Relaxed structures from a DFT study of Mn on Al's site at the 1/2⟨110⟩ edge dislocation in Al (Fm-3m)

They can include metastable forms and reference structures, such as a clean host or a free molecule. Learned potentials proposed many of the starting structures, and made any amorphous part.

The defect in the dipole's cell (Al743Mn, net moment 1.7 μB), relaxed in PBEsol with the first 502 atoms held:
744
Lattice="44.2214 0 0 0.0733 27.8419 2.4589 0 0 9.8355" pbc="T T T"
Al 5.705 1.381 0.748
Al 17.616 1.38 0.744
Al 8.663 1.494 0.717
Al 11.652 1.538 0.703
Al 14.649 1.497 0.713
Al 26.454 0.918 0.82
Al 23.516 1.069 0.798
Al 2.763 1.239 0.775
Al 20.571 1.227 0.774
Al 23.913 7.932 0.781
Al 21.132 8.079 0.795
Al 18.395 8.247 0.841
Al 4.997 8.258 0.827
Al 7.69 8.405 0.917
Al 15.707 8.394 0.939
Al 10.361 8.413 1.019
Al 13.035 8.398 1.031
Al 7.086 3.719 1.524
Al 16.238 3.718 1.517
Al 10.112 3.793 1.476
Al 13.195 3.79 1.47
Al 25.085 3.265 1.61
Al 22.164 3.411 1.589
Al 4.118 3.578 1.564
Al 19.221 3.568 1.561
Al 25.406 10.202 1.598
Al 22.637 10.352 1.61
Al 3.505 10.539 1.625
Al 19.889 10.521 1.634
Al 28.343 17.11 1.567
Al 25.61 17.272 1.602
Al 22.864 17.443 1.628
Al 0.529 17.454 1.637
Al 3.306 17.599 1.646
Al 20.097 17.596 1.641
Al 6.101 17.719 1.649
Al 17.312 17.719 1.646
Al 8.904 17.8 1.65
Al 11.71 17.828 1.65
Al 14.514 17.8 1.649
Al 6.241 10.697 1.658
Al 17.155 10.689 1.668
Al 8.977 10.79 1.696
Al 11.7 10.8 1.716
Al 14.421 10.78 1.704
Al 11.655 6.036 2.095
Al 8.524 6.027 2.199
Al 14.783 6.018 2.173
Al 32.456 19.421 2.204
Al 35.13 19.397 2.23
Al 5.454 5.922 2.335
Al 17.883 5.912 2.322
Al 29.784 19.413 2.287
Al 37.802 19.424 2.337
Al 23.745 5.62 2.411
Al 20.845 5.761 2.386
Al 24.095 12.63 2.425
Al 21.346 12.799 2.448
Al 27.1 19.546 2.389
Al 40.5 19.578 2.42
Al 24.37 19.717 2.442
Al 1.468 26.739 2.443
Al 22.008 26.727 2.445
Al 4.394 26.88 2.424
Al 19.069 26.879 2.423
Al 7.321 27.003 2.404
Al 16.133 27.007 2.401
Al 4.802 12.976 2.467
Al 18.598 12.964 2.473
Al 7.563 13.094 2.491
Al 10.326 13.146 2.512
Al 13.083 13.143 2.515
Al 15.841 13.085 2.497
Al 43.249 19.729 2.456
Al 1.818 19.867 2.466
Al 21.592 19.866 2.459
Al 4.633 19.992 2.464
Al 18.784 19.995 2.46
Al 7.463 20.091 2.46
Al 10.297 20.148 2.455
Al 13.13 20.15 2.454
Al 15.961 20.096 2.456
Al 27.911 26.417 2.5
Al 24.955 26.569 2.469
Al 22.045 1.147 3.245
Al 4.233 1.311 3.221
Al 19.095 1.305 3.219
Al 7.181 1.444 3.191
Al 16.135 1.446 3.186
Al 10.153 1.526 3.166
Al 13.155 1.528 3.164
Al 22.517 8.003 3.244
Al 25.527 14.91 3.235
Al 24.986 0.992 3.268
Al 19.757 8.16 3.271
Al 6.349 8.34 3.325
Al 17.047 8.333 3.343
Al 22.78 15.08 3.26
Al 20.027 15.244 3.281
Al 3.373 15.255 3.282
Al 6.145 15.385 3.292
Al 17.263 15.379 3.293
Al 8.927 15.467 3.3
Al 11.709 15.494 3.305
Al 14.488 15.464 3.302
Al 26.151 21.96 3.344
Al 41.551 21.98 3.324
Al 0.233 22.114 3.297
Al 23.22 22.108 3.301
Al 3.112 22.243 3.283
Al 20.329 22.245 3.282
Al 5.983 22.359 3.272
Al 8.851 22.444 3.263
Al 14.583 22.448 3.261
Al 17.453 22.364 3.269
Al 11.717 22.477 3.258
Al 9.027 8.428 3.433
Al 38.572 21.845 3.403
Al 11.697 8.394 3.499
Al 14.37 8.41 3.452
Al 29.195 21.825 3.464
Al 32.335 21.783 3.596
Al 35.453 21.777 3.557
Al 11.652 3.796 3.923
Al 20.697 3.488 4.035
Al 17.735 3.647 4
Al 5.596 3.651 4.005
Al 8.59 3.769 3.958
Al 14.726 3.768 3.95
Al 29.711 17.058 4.007
Al 26.977 17.185 4.044
Al 23.627 3.337 4.059
Al 24.019 10.274 4.062
Al 21.261 10.434 4.079
Al 4.874 10.62 4.099
Al 18.521 10.609 4.109
Al 15.787 10.747 4.146
Al 7.609 10.757 4.136
Al 24.239 17.359 4.075
Al 43.371 17.377 4.088
Al 1.915 17.529 4.102
Al 21.483 17.522 4.095
Al 4.702 17.663 4.107
Al 18.706 17.662 4.103
Al 7.502 17.765 4.108
Al 10.307 17.821 4.109
Al 13.113 17.821 4.108
Al 15.914 17.766 4.107
Al 39.931 24.183 4.148
Al 24.828 24.307 4.126
Al 42.873 24.327 4.119
Al 1.567 24.467 4.101
Al 21.895 24.46 4.102
Al 4.472 24.598 4.084
Al 18.979 24.6 4.082
Al 7.372 24.71 4.068
Al 16.072 24.715 4.065
Al 10.271 24.779 4.057
Al 13.17 24.782 4.056
Al 10.341 10.801 4.169
Al 13.059 10.794 4.173
Al 30.812 24.04 4.214
Al 33.891 24.019 4.233
Al 27.795 24.149 4.164
Al 36.945 24.056 4.194
Al 10.096 6.039 4.586
Al 13.213 6.032 4.57
Al 6.968 5.985 4.738
Al 16.353 5.978 4.715
Al 31.12 19.407 4.694
Al 33.794 19.418 4.661
Al 36.464 19.389 4.739
Al 19.376 5.836 4.822
Al 3.973 5.853 4.828
Al 28.445 19.463 4.802
Al 39.144 19.496 4.844
Al 11.724 27.094 4.846
Al 25.187 5.554 4.878
Al 22.299 5.689 4.859
Al 25.473 12.552 4.875
Al 22.72 12.714 4.894
Al 3.424 12.899 4.914
Al 19.973 12.884 4.919
Al 6.181 13.042 4.938
Al 17.221 13.032 4.944
Al 25.742 19.634 4.881
Al 41.868 19.656 4.902
Al 0.419 19.799 4.922
Al 22.986 19.793 4.912
Al 3.223 19.931 4.925
Al 20.191 19.933 4.919
Al 6.047 20.046 4.921
Al 17.374 20.05 4.917
Al 8.88 20.126 4.916
Al 14.546 20.129 4.914
Al 11.713 20.156 4.913
Al 26.432 26.49 4.943
Al 23.481 26.648 4.915
Al 44.226 26.667 4.911
Al 2.931 26.811 4.892
Al 20.538 26.804 4.893
Al 5.857 26.946 4.872
Al 17.601 26.947 4.871
Al 8.787 27.05 4.854
Al 14.664 27.054 4.852
Al 8.945 13.128 4.961
Al 14.462 13.121 4.967
Al 11.705 13.151 4.976
Al 29.393 26.355 4.975
Al 8.663 1.494 5.635
Al 11.652 1.538 5.621
Al 14.649 1.497 5.631
Al 26.454 0.919 5.738
Al 23.516 1.069 5.716
Al 2.763 1.239 5.692
Al 20.571 1.227 5.692
Al 5.705 1.381 5.666
Al 17.616 1.38 5.662
Al 23.913 7.932 5.698
Al 21.132 8.079 5.712
Al 4.997 8.258 5.745
Al 26.903 14.833 5.681
Al 24.154 14.994 5.707
Al 1.99 15.178 5.734
Al 21.405 15.164 5.73
Al 4.758 15.325 5.746
Al 18.647 15.317 5.747
Al 1.674 22.179 5.749
Al 21.772 22.178 5.749
Al 4.548 22.304 5.736
Al 18.89 22.308 5.734
Al 7.418 22.407 5.726
Al 16.018 22.412 5.723
Al 10.284 22.468 5.719
Al 13.15 22.47 5.718
Al 18.395 8.247 5.759
Al 7.69 8.405 5.835
Al 7.536 15.433 5.756
Al 15.876 15.428 5.757
Al 10.318 15.488 5.762
Al 13.099 15.486 5.763
Al 27.652 21.885 5.85
Al 40.076 21.911 5.812
Al 24.678 22.036 5.776
Al 43.008 22.048 5.767
Al 10.361 8.413 5.937
Al 13.035 8.397 5.948
Al 15.707 8.394 5.856
Al 37.025 21.797 5.938
Al 30.769 21.792 6.005
Al 33.892 21.778 6.059
Al 7.086 3.719 6.442
Al 16.238 3.718 6.435
Al 10.112 3.792 6.393
Al 13.195 3.789 6.388
Al 25.085 3.265 6.528
Al 22.164 3.411 6.507
Al 4.118 3.578 6.481
Al 19.221 3.568 6.479
Al 25.406 10.202 6.516
Al 22.637 10.352 6.528
Al 3.505 10.539 6.543
Al 28.343 17.11 6.485
Al 25.61 17.272 6.52
Al 22.864 17.443 6.545
Al 20.435 24.532 6.55
Al 5.922 24.658 6.534
Al 17.525 24.662 6.532
Al 8.822 24.752 6.52
Al 11.72 24.79 6.514
Al 14.621 24.756 6.518
Al 19.889 10.521 6.552
Al 6.241 10.697 6.576
Al 17.155 10.689 6.586
Al 8.977 10.79 6.614
Al 11.7 10.8 6.634
Al 14.421 10.78 6.622
Al 0.529 17.454 6.555
Al 3.306 17.599 6.564
Al 20.097 17.596 6.559
Al 6.101 17.719 6.567
Al 17.312 17.719 6.564
Al 8.904 17.8 6.567
Al 11.71 17.828 6.567
Al 14.514 17.8 6.566
Al 29.296 24.082 6.648
Al 38.444 24.113 6.628
Al 26.307 24.227 6.601
Al 41.407 24.255 6.591
Al 0.112 24.398 6.568
Al 23.359 24.385 6.572
Al 3.02 24.534 6.551
Al 32.348 24.023 6.691
Al 35.428 24.026 6.677
Al 11.655 6.036 7.013
Al 8.525 6.027 7.116
Al 14.782 6.018 7.09
Al 32.456 19.421 7.122
Al 35.13 19.397 7.148
Al 17.883 5.912 7.24
Al 29.784 19.413 7.205
Al 23.745 5.62 7.328
Al 20.845 5.761 7.304
Al 5.454 5.922 7.253
Al 24.095 12.63 7.343
Al 37.801 19.424 7.254
Al 27.1 19.546 7.307
Al 40.499 19.578 7.338
Al 4.394 26.88 7.342
Al 19.069 26.879 7.341
Al 7.321 27.003 7.321
Al 16.133 27.007 7.319
Al 10.255 27.081 7.307
Al 13.195 27.084 7.307
Al 21.346 12.799 7.365
Al 4.802 12.976 7.385
Al 18.598 12.964 7.391
Al 7.563 13.094 7.408
Al 10.326 13.146 7.43
Al 13.083 13.143 7.433
Al 15.841 13.085 7.415
Al 24.37 19.717 7.36
Al 43.249 19.729 7.374
Al 1.818 19.867 7.383
Al 21.592 19.866 7.376
Al 4.633 19.992 7.382
Al 18.784 19.995 7.377
Al 7.463 20.091 7.377
Al 10.297 20.148 7.373
Al 13.13 20.15 7.372
Al 15.961 20.096 7.374
Al 27.911 26.417 7.418
Al 24.955 26.569 7.387
Al 1.468 26.739 7.361
Al 22.008 26.727 7.363
Al 4.233 1.311 8.139
Al 19.095 1.305 8.136
Al 7.181 1.444 8.108
Al 16.135 1.446 8.104
Al 10.153 1.526 8.083
Al 13.154 1.528 8.081
Al 24.986 0.992 8.185
Al 22.045 1.147 8.163
Al 22.518 8.003 8.161
Al 19.757 8.159 8.188
Al 6.349 8.34 8.242
Al 25.527 14.91 8.153
Al 22.78 15.08 8.178
Al 20.027 15.244 8.198
Al 3.373 15.255 8.199
Al 6.145 15.385 8.21
Al 17.263 15.379 8.211
Al 8.927 15.467 8.218
Al 11.709 15.494 8.223
Al 14.488 15.464 8.22
Al 41.551 21.98 8.242
Al 0.233 22.114 8.215
Al 23.22 22.108 8.219
Al 3.112 22.243 8.201
Al 20.329 22.245 8.2
Al 5.983 22.359 8.19
Al 8.851 22.444 8.18
Al 14.583 22.448 8.178
Al 17.453 22.364 8.187
Al 11.717 22.477 8.176
Al 17.047 8.334 8.26
Al 38.571 21.845 8.321
Al 26.151 21.96 8.262
Al 9.026 8.428 8.35
Al 11.697 8.394 8.416
Al 14.37 8.41 8.369
Al 29.195 21.825 8.382
Al 32.335 21.783 8.514
Al 35.454 21.777 8.475
Al 11.652 3.796 8.841
Al 17.735 3.647 8.917
Al 5.597 3.651 8.922
Al 8.59 3.769 8.875
Al 14.726 3.768 8.867
Al 29.711 17.058 8.924
Al 23.627 3.337 8.976
Al 20.697 3.488 8.953
Al 24.019 10.274 8.979
Al 21.261 10.434 8.996
Al 4.874 10.62 9.017
Al 18.522 10.609 9.026
Al 26.977 17.185 8.961
Al 24.239 17.359 8.993
Al 43.371 17.377 9.005
Al 1.915 17.529 9.019
Al 21.483 17.522 9.012
Al 4.702 17.663 9.024
Al 18.706 17.662 9.021
Al 7.502 17.765 9.025
Al 10.307 17.821 9.026
Al 13.113 17.821 9.025
Al 15.914 17.766 9.024
Al 24.828 24.307 9.044
Al 42.874 24.327 9.037
Al 1.567 24.467 9.018
Al 21.895 24.46 9.019
Al 4.472 24.598 9.001
Al 18.979 24.6 8.999
Al 7.372 24.71 8.985
Al 16.072 24.715 8.983
Al 10.271 24.779 8.975
Al 13.17 24.782 8.974
Al 15.787 10.747 9.063
Al 7.609 10.757 9.053
Al 10.341 10.801 9.086
Al 13.059 10.794 9.09
Al 30.812 24.04 9.132
Al 27.795 24.149 9.081
Al 36.945 24.057 9.111
Al 39.931 24.182 9.066
Al 33.891 24.019 9.151
Al 10.095 6.039 9.503
Al 13.213 6.032 9.488
Al 16.352 5.978 9.631
Al 31.12 19.407 9.612
Al 33.794 19.418 9.578
Al 19.376 5.836 9.739
Al 3.973 5.853 9.745
Al 6.968 5.985 9.654
Al 36.464 19.389 9.656
Al 28.445 19.463 9.719
Al 25.187 5.554 9.795
Al 22.299 5.689 9.777
Al 25.473 12.552 9.792
Al 22.72 12.714 9.812
Al 3.424 12.899 9.832
Al 19.973 12.884 9.837
Al 39.145 19.496 9.761
Al 25.742 19.634 9.798
Al 41.868 19.656 9.819
Al 0.419 19.799 9.839
Al 22.986 19.793 9.829
Al 3.223 19.932 9.842
Al 20.191 19.933 9.836
Al 6.047 20.046 9.838
Al 17.374 20.05 9.834
Al 8.88 20.126 9.833
Al 14.546 20.129 9.831
Al 11.713 20.156 9.83
Al 23.481 26.648 9.833
Al 44.226 26.667 9.828
Al 2.931 26.811 9.81
Al 20.538 26.804 9.81
Al 5.857 26.946 9.79
Al 17.601 26.948 9.788
Al 8.787 27.05 9.771
Al 11.724 27.094 9.764
Al 14.664 27.054 9.77
Al 6.181 13.042 9.855
Al 17.221 13.032 9.861
Al 8.945 13.128 9.878
Al 14.462 13.122 9.884
Al 11.705 13.151 9.893
Al 29.393 26.355 9.893
Al 26.432 26.49 9.86
Al 26.903 14.833 10.599
Al 24.154 14.994 10.624
Al 21.405 15.164 10.648
Al 7.418 22.407 10.643
Al 16.018 22.412 10.64
Al 10.284 22.468 10.636
Al 13.15 22.47 10.635
Al 1.99 15.178 10.651
Al 4.758 15.325 10.664
Al 18.647 15.317 10.664
Al 7.536 15.433 10.673
Al 15.876 15.428 10.674
Al 10.318 15.488 10.68
Al 13.099 15.486 10.681
Al 40.076 21.911 10.729
Al 24.677 22.036 10.693
Al 43.008 22.048 10.684
Al 1.674 22.179 10.666
Al 21.772 22.178 10.667
Al 4.548 22.304 10.654
Al 18.89 22.308 10.651
Al 27.652 21.885 10.767
Al 30.769 21.792 10.922
Al 37.025 21.797 10.855
Al 33.892 21.778 10.976
Al 17.525 24.662 11.449
Al 8.822 24.751 11.437
Al 11.72 24.79 11.431
Al 14.621 24.756 11.435
Al 38.444 24.113 11.545
Al 26.307 24.227 11.519
Al 41.407 24.255 11.508
Al 0.112 24.398 11.485
Al 23.359 24.385 11.489
Al 3.02 24.534 11.468
Al 20.435 24.532 11.468
Al 5.922 24.658 11.452
Al 32.348 24.023 11.608
Al 35.428 24.026 11.594
Al 29.296 24.082 11.565
Al 10.255 27.081 12.225
Al 13.195 27.084 12.224
Al 29.396 0.799 0.841
Al 35.274 0.752 0.85
Al 38.193 0.838 0.835
Al 41.119 0.962 0.817
Al 44.048 1.098 0.795
Al 29.563 7.707 0.783
Al 32.417 7.672 0.797
Al 26.731 7.804 0.782
Al 40.84 7.844 0.784
Al 43.676 7.963 0.773
Al 2.248 8.104 0.788
Al 32.337 0.737 0.854
Al 35.261 7.67 0.861
Al 38.002 7.728 0.851
Al 31.078 17.029 1.534
Al 33.796 17.014 1.526
Al 33.807 3.043 1.648
Al 27.997 3.14 1.628
Al 30.906 3.061 1.639
Al 36.695 3.116 1.638
Al 39.584 3.19 1.627
Al 42.491 3.306 1.603
Al 1.185 3.436 1.588
Al 36.603 9.944 1.643
Al 30.993 10.009 1.588
Al 33.779 9.999 1.583
Al 28.198 10.079 1.595
Al 39.421 10.12 1.585
Al 42.197 10.233 1.592
Al 0.748 10.376 1.605
Al 36.522 17.03 1.552
Al 39.257 17.135 1.588
Al 41.995 17.296 1.619
Al 29.507 5.395 2.433
Al 32.399 5.36 2.449
Al 26.63 5.493 2.426
Al 40.933 5.54 2.429
Al 43.833 5.653 2.405
Al 2.508 5.785 2.388
Al 32.404 12.326 2.396
Al 35.191 12.291 2.399
Al 29.629 12.374 2.402
Al 37.964 12.353 2.407
Al 26.856 12.48 2.41
Al 40.744 12.506 2.415
Al 43.508 12.653 2.428
Al 2.045 12.817 2.445
Al 35.279 5.429 2.463
Al 38.044 5.493 2.457
Al 30.883 26.311 2.529
Al 33.882 26.283 2.537
Al 36.864 26.335 2.52
Al 39.816 26.456 2.49
Al 42.757 26.597 2.463
Al 1.296 1.167 3.244
Al 30.984 7.679 3.245
Al 33.888 7.663 3.245
Mn 36.631 7.697 3.248
Al 28.147 7.752 3.242
Al 39.372 7.776 3.237
Al 25.319 7.866 3.239
Al 42.265 7.899 3.233
Al 0.854 8.033 3.237
Al 31.042 14.686 3.191
Al 33.802 14.655 3.184
Al 36.558 14.665 3.203
Al 28.281 14.767 3.211
Al 39.316 14.781 3.224
Al 42.075 14.934 3.248
Al 33.809 0.733 3.311
Al 30.862 0.753 3.304
Al 36.734 0.805 3.3
Al 27.924 0.853 3.29
Al 39.655 0.896 3.282
Al 42.589 1.024 3.26
Al 3.629 8.179 3.261
Al 0.611 15.098 3.267
Al 2.648 3.507 4.035
Al 35.242 9.924 4.029
Al 32.425 9.976 4.041
Al 37.964 9.985 4.029
Al 40.772 10.149 4.043
Al 32.44 17.013 3.985
Al 35.159 17.012 3.993
Al 37.887 17.067 4.027
Al 32.348 3.031 4.1
Al 29.453 3.091 4.093
Al 35.254 3.083 4.097
Al 26.543 3.2 4.079
Al 38.141 3.158 4.088
Al 41.05 3.232 4.07
Al 43.947 3.368 4.054
Al 29.602 10.038 4.053
Al 26.802 10.137 4.054
Al 43.578 10.302 4.06
Al 2.126 10.457 4.072
Al 40.623 17.21 4.064
Al 36.664 5.458 4.844
Al 33.778 5.331 4.907
Al 28.067 5.441 4.89
Al 30.934 5.362 4.901
Al 39.554 5.46 4.893
Al 42.402 5.588 4.876
Al 1.058 5.721 4.857
Al 31.021 12.336 4.857
Al 33.802 12.307 4.85
Al 36.579 12.309 4.855
Al 28.241 12.421 4.864
Al 39.354 12.432 4.865
Al 42.125 12.571 4.88
Al 0.668 12.736 4.894
Al 41.288 26.526 4.934
Al 32.381 26.287 4.995
Al 35.381 26.3 4.99
Al 38.34 26.39 4.964
Al 35.258 7.678 5.632
Al 38.003 7.736 5.624
Al 32.424 14.66 5.64
Al 35.18 14.66 5.648
Al 38.197 0.832 5.745
Al 41.124 0.955 5.73
Al 44.052 1.094 5.712
Al 29.563 7.712 5.705
Al 32.416 7.656 5.696
Al 26.73 7.805 5.698
Al 40.842 7.828 5.683
Al 43.676 7.967 5.694
Al 2.247 8.105 5.704
Al 29.664 14.715 5.657
Al 37.936 14.722 5.67
Al 40.695 14.848 5.693
Al 43.451 15.012 5.716
Al 32.333 0.731 5.768
Al 35.272 0.748 5.761
Al 29.393 0.796 5.758
Al 33.798 17.008 6.443
Al 27.996 3.14 6.545
Al 36.696 3.085 6.541
Al 39.598 3.172 6.541
Al 42.499 3.296 6.525
Al 1.186 3.437 6.504
Al 31.013 9.999 6.501
Al 33.827 9.974 6.497
Al 28.199 10.082 6.512
Al 39.377 10.094 6.495
Al 42.178 10.222 6.503
Al 0.746 10.38 6.523
Al 31.078 17.028 6.451
Al 36.522 17.027 6.467
Al 39.256 17.13 6.504
Al 41.994 17.295 6.536
Al 33.799 3.029 6.563
Al 30.899 3.051 6.56
Al 36.603 10.029 6.552
Al 35.234 5.37 7.317
Al 38.094 5.435 7.308
Al 26.627 5.493 7.343
Al 40.968 5.527 7.347
Al 43.837 5.654 7.326
Al 2.511 5.785 7.304
Al 32.409 12.317 7.311
Al 35.187 12.329 7.319
Al 29.629 12.371 7.318
Al 37.968 12.389 7.327
Al 26.857 12.48 7.328
Al 40.742 12.499 7.33
Al 43.51 12.652 7.345
Al 32.366 5.344 7.369
Al 29.503 5.395 7.356
Al 2.046 12.818 7.363
Al 30.882 26.31 7.446
Al 36.864 26.336 7.435
Al 39.819 26.452 7.406
Al 42.758 26.596 7.379
Al 33.881 26.28 7.454
Al 42.275 7.899 8.15
Al 31.043 14.683 8.106
Al 33.799 14.662 8.1
Al 36.557 14.684 8.122
Al 28.282 14.765 8.127
Al 39.318 14.786 8.14
Al 33.802 0.727 8.23
Al 30.865 0.755 8.226
Al 36.735 0.785 8.215
Al 27.927 0.854 8.209
Al 39.66 0.889 8.202
Al 42.585 1.025 8.182
Al 1.293 1.168 8.163
Al 30.975 7.68 8.164
Al 33.812 7.661 8.166
Al 36.631 7.698 8.159
Al 28.14 7.752 8.159
Al 39.449 7.782 8.151
Al 25.319 7.866 8.156
Al 0.861 8.033 8.155
Al 3.629 8.178 8.178
Al 42.074 14.932 8.163
Al 0.609 15.096 8.183
Al 32.439 17.018 8.902
Al 35.158 17.01 8.911
Al 37.889 17.067 8.946
Al 32.355 3.04 9.023
Al 35.249 3.047 9.01
Al 29.451 3.095 9.012
Al 38.144 3.122 8.998
Al 26.543 3.2 8.996
Al 41.04 3.241 8.993
Al 43.949 3.371 8.973
Al 2.648 3.507 8.953
Al 29.596 10.039 8.968
Al 32.395 9.992 8.959
Al 35.203 9.985 9.006
Al 38.001 10.044 9.007
Al 26.799 10.137 8.973
Al 40.801 10.167 8.96
Al 43.584 10.303 8.973
Al 2.129 10.457 8.991
Al 40.624 17.213 8.981
Al 28.067 5.438 9.807
Al 30.954 5.371 9.826
Al 33.832 5.356 9.833
Al 36.663 5.375 9.767
Al 39.496 5.484 9.816
Al 42.381 5.597 9.8
Al 1.059 5.718 9.775
Al 31.014 12.345 9.772
Al 33.795 12.322 9.769
Al 36.577 12.347 9.788
Al 28.24 12.421 9.783
Al 39.357 12.444 9.784
Al 42.13 12.579 9.795
Al 0.669 12.736 9.813
Al 32.378 26.284 9.912
Al 35.378 26.301 9.908
Al 38.343 26.39 9.881
Al 41.29 26.523 9.851
Al 29.662 14.718 10.576
Al 32.421 14.666 10.561
Al 35.178 14.668 10.572
Al 37.938 14.729 10.593
Al 40.697 14.854 10.613
Al 43.453 15.015 10.634
